Relaxed structures from a DFT study of gaseous Ni(CO)3(CNMe); name: tricarbonyl(methyl isocyanide)nickel

They can include metastable forms and fragments. An ion may have rearranged or come apart. Learned potentials proposed many of the starting structures.

The neutral form of Ni(CO)3(CNMe) (5 C, 3 H, 1 N, 1 Ni and 3 O atoms, singlet), relaxed in ωB97X-D3(BJ):
13
pbc="F F F"
Ni 0.125 1.478 0.173
C -1.549 2.175 0.372
O -2.594 2.615 0.498
C 1.133 1.814 1.657
O 1.76 2.031 2.584
C 0.929 2.169 -1.313
O 1.429 2.604 -2.241
C -0.029 -0.403 -0.044
N -0.126 -1.553 -0.179
C -0.246 -2.958 -0.344
H -1.068 -3.18 -1.04
H 0.692 -3.365 -0.749
H -0.456 -3.429 0.627

The cation of Ni(CO)3(CNMe) (5 C, 3 H, 1 N, 1 Ni and 3 O atoms, charge +1, doublet), relaxed in ωB97X-D3(BJ):
13
pbc="F F F"
Ni 0.249 1.402 0.36
C -1.606 2.058 0.47
O -2.663 2.436 0.453
C 1.083 2.381 1.858
O 1.571 2.883 2.735
C 1.445 1.911 -1.12
O 2.064 2.207 -2.009
C -0.067 -0.513 -0.075
N -0.228 -1.632 -0.287
C -0.426 -3.025 -0.548
H -1.485 -3.268 -0.394
H -0.135 -3.235 -1.586
H 0.2 -3.605 0.143

The anion of Ni(CO)3(CNMe) (5 C, 3 H, 1 N, 1 Ni and 3 O atoms, charge -1, doublet), relaxed in ωB97X-D3(BJ):
13
pbc="F F F"
Ni 0.302 1.253 0.176
C 1.918 0.491 0.199
O 2.919 -0.083 0.248
C 0.176 2.778 1.137
O 0.108 3.759 1.737
C -0.498 1.309 -1.421
O -1.067 1.266 -2.425
C -0.8 -0.153 1.109
N -1.071 -1.343 0.918
C -0.587 -2.151 -0.201
H 0.067 -1.568 -0.878
H -0.023 -3.019 0.181
H -1.443 -2.539 -0.78
